Relaxed structures: Im-3m Li(110) on P63/mmc WB2(10-12)

10 cells of Li(110) on 2 of WB2(10-12), with [1-13] along [1-210]; the film is strained by +4.6% and +0.2% in the plane and −2.9% along its normal. The learned potential PET-MAD placed the film on the substrate, for up to three pairs of terminations. DFT then relaxed up to 6 Å on each side of the interface, with the rest of the substrate held and the rest of the film rigid, and the same atoms of each slab alone.

The interface (B80Li50W40), relaxed in r2SCAN+rVV10:
170
Lattice="-6.0117 0 0 -3.0059 -14.8714 0 0 0 35.84" pbc="T T F"
W -6.013 -2.319 7.027
W -3.007 -2.319 7.027
B -4.509 -0.667 7.064
B -1.503 -0.667 7.064
B -6.011 -0.102 7.495
B -3.006 -0.102 7.495
B -7.515 -11.24 7.651
B -4.509 -11.24 7.651
W -6.01 -9.555 7.815
W -3.004 -9.555 7.815
B -7.513 -7.832 7.826
B -4.508 -7.832 7.826
B -6.012 -4.382 7.889
B -3.006 -4.382 7.889
B -4.51 -3.639 8.103
B -1.504 -3.639 8.103
W -7.512 -13.438 8.251
W -4.506 -13.438 8.251
B -6.011 -11.712 8.292
B -3.005 -11.712 8.292
B -6.011 -7.417 8.514
B -3.005 -7.417 8.514
W -4.506 -5.714 8.984
W -1.5 -5.714 8.984
W -4.51 -1.538 9.284
W -1.504 -1.538 9.284
B -6.012 -14.668 9.495
B -3.006 -14.668 9.495
B -6.013 -10.446 9.868
B -3.007 -10.446 9.868
W -7.515 -8.683 10.088
W -4.509 -8.683 10.088
B -4.509 -3.612 10.072
B -1.503 -3.612 10.072
B -7.515 -14.349 10.321
B -4.509 -14.349 10.321
B -6.011 -6.923 10.298
B -3.005 -6.923 10.298
W -6.012 -12.551 10.611
W -3.006 -12.551 10.611
B -6.013 -2.716 10.614
B -3.007 -2.716 10.614
B -7.516 -10.784 10.863
B -4.51 -10.784 10.863
B -4.508 -6.606 11.134
B -1.502 -6.606 11.134
W -6.011 -4.81 11.392
W -3.005 -4.81 11.392
W -6.012 -0.653 11.713
W -3.006 -0.653 11.713
B -7.515 -13.736 11.954
B -4.509 -13.736 11.954
B -7.515 -9.56 12.246
B -4.509 -9.56 12.246
W -6.012 -7.792 12.511
W -3.006 -7.792 12.511
B -6.012 -2.736 12.474
B -3.006 -2.736 12.474
B -6.012 -13.432 12.767
B -3.006 -13.432 12.767
B -4.509 -5.996 12.767
B -1.503 -5.996 12.767
W -7.515 -11.636 13.022
W -4.509 -11.636 13.022
B -4.509 -1.821 13.059
B -1.503 -1.821 13.059
B -6.012 -9.868 13.287
B -3.006 -9.868 13.287
B -6.011 -5.687 13.585
B -3.005 -5.686 13.585
W -4.51 -3.904 13.838
W -1.504 -3.905 13.839
W -7.516 -14.626 14.161
W -4.51 -14.626 14.161
B -6.012 -12.838 14.396
B -3.006 -12.838 14.396
B -6.013 -8.654 14.671
B -3.007 -8.653 14.671
W -4.508 -6.879 14.941
W -1.503 -6.88 14.943
B -4.511 -1.829 14.933
B -1.505 -1.829 14.933
B -7.516 -12.53 15.233
B -4.51 -12.53 15.232
B -6.013 -5.096 15.235
B -3.007 -5.095 15.236
W -6.012 -10.757 15.419
W -3.006 -10.757 15.418
B -6.014 -0.939 15.503
B -3.007 -0.938 15.502
B -7.514 -8.972 15.687
B -4.508 -8.971 15.686
B -4.511 -4.766 16.043
B -1.505 -4.766 16.045
W -6.016 -3.02 16.282
W -3.009 -3.02 16.281
W -6.013 -13.688 16.597
W -3.008 -13.687 16.6
B -7.514 -11.94 16.906
B -4.508 -11.939 16.903
B -7.518 -7.712 17.158
B -4.511 -7.711 17.165
W -6.015 -5.968 17.363
W -3.009 -5.969 17.364
B -6.017 -0.939 17.399
B -3.011 -0.934 17.398
B -6.01 -11.556 17.695
B -3.004 -11.552 17.693
W -7.507 -9.84 17.744
W -4.507 -9.841 17.739
B -4.514 -4.244 17.788
B -1.505 -4.248 17.797
B -4.516 -0.094 17.839
B -1.508 -0.096 17.836
B -6.013 -8.164 17.967
B -3.01 -8.166 17.971
B -6.015 -3.865 18.523
B -3.011 -3.869 18.516
W -1.514 -2.152 18.634
W -4.505 -2.15 18.627
Li -7.521 -12.719 18.97
Li -4.503 -12.708 18.956
Li -6.025 -14.806 19.483
Li -3.026 -14.831 19.493
Li -7.523 -7.526 19.505
Li -4.55 -7.633 19.594
Li -4.515 -5.048 19.779
Li -1.522 -4.999 19.825
Li -5.954 -10.419 19.978
Li -2.946 -10.348 19.965
Li -5.969 -2.894 21.013
Li -3.066 -3.06 21.068
Li -1.689 -0.798 21.626
Li -4.63 -0.3 21.752
Li -4.44 -12.696 21.865
Li -7.384 -12.042 21.912
Li -6.957 -8.798 21.993
Li -3.153 -6.573 21.99
Li -6.043 -5.957 22.081
Li -4.1 -9.551 22.156
Li -6.222 -13.73 24.286
Li -2.916 -12.243 24.286
Li -5.621 -10.756 24.286
Li -2.314 -9.269 24.286
Li -5.02 -7.781 24.286
Li -1.713 -6.294 24.286
Li -4.419 -4.807 24.286
Li -1.112 -3.32 24.286
Li -3.817 -1.833 24.286
Li -0.511 -0.346 24.286
Li -7.871 -14.482 26.65
Li -4.565 -12.995 26.65
Li -7.27 -11.508 26.65
Li -3.964 -10.021 26.65
Li -6.669 -8.534 26.65
Li -3.363 -7.047 26.65
Li -6.068 -5.559 26.65
Li -2.761 -4.072 26.65
Li -5.467 -2.585 26.65
Li -2.16 -1.098 26.65
Li -6.223 -13.732 28.967
Li -2.916 -12.245 28.967
Li -5.621 -10.758 28.967
Li -2.315 -9.271 28.967
Li -5.02 -7.784 28.967
Li -1.714 -6.297 28.967
Li -4.419 -4.81 28.967
Li -1.113 -3.322 28.967
Li -3.818 -1.835 28.967
Li -0.511 -0.348 28.967

The strained slab of Im-3m Li(110) alone (Li50), relaxed in r2SCAN+rVV10:
50
Lattice="-6.0117 0 0 -3.0059 -14.8714 0 0 0 22.4" pbc="T T F"
Li -6.255 -13.732 6.521
Li -2.949 -12.245 6.521
Li -5.654 -10.757 6.521
Li -2.348 -9.27 6.521
Li -5.053 -7.783 6.521
Li -1.747 -6.296 6.521
Li -4.452 -4.809 6.521
Li -1.146 -3.322 6.521
Li -3.851 -1.835 6.521
Li -0.544 -0.347 6.521
Li -7.905 -14.48 8.837
Li -4.599 -12.993 8.837
Li -7.304 -11.506 8.837
Li -3.997 -10.019 8.837
Li -6.703 -8.531 8.837
Li -3.396 -7.044 8.837
Li -6.102 -5.557 8.837
Li -2.795 -4.07 8.837
Li -5.5 -2.583 8.837
Li -2.194 -1.096 8.837
Li -6.255 -13.731 11.197
Li -2.948 -12.243 11.197
Li -5.653 -10.756 11.197
Li -2.347 -9.269 11.197
Li -5.052 -7.782 11.197
Li -1.746 -6.295 11.197
Li -4.451 -4.808 11.197
Li -1.145 -3.321 11.197
Li -3.85 -1.833 11.197
Li -0.543 -0.346 11.197
Li -7.904 -14.483 13.561
Li -4.598 -12.996 13.561
Li -7.303 -11.509 13.561
Li -3.996 -10.022 13.561
Li -6.702 -8.534 13.561
Li -3.395 -7.047 13.561
Li -6.101 -5.56 13.561
Li -2.794 -4.073 13.561
Li -5.499 -2.586 13.561
Li -2.193 -1.099 13.561
Li -6.255 -13.733 15.878
Li -2.949 -12.246 15.878
Li -5.654 -10.759 15.878
Li -2.347 -9.272 15.878
Li -5.053 -7.784 15.878
Li -1.746 -6.297 15.878
Li -4.452 -4.81 15.878
Li -1.145 -3.323 15.878
Li -3.85 -1.836 15.878
Li -0.544 -0.349 15.878
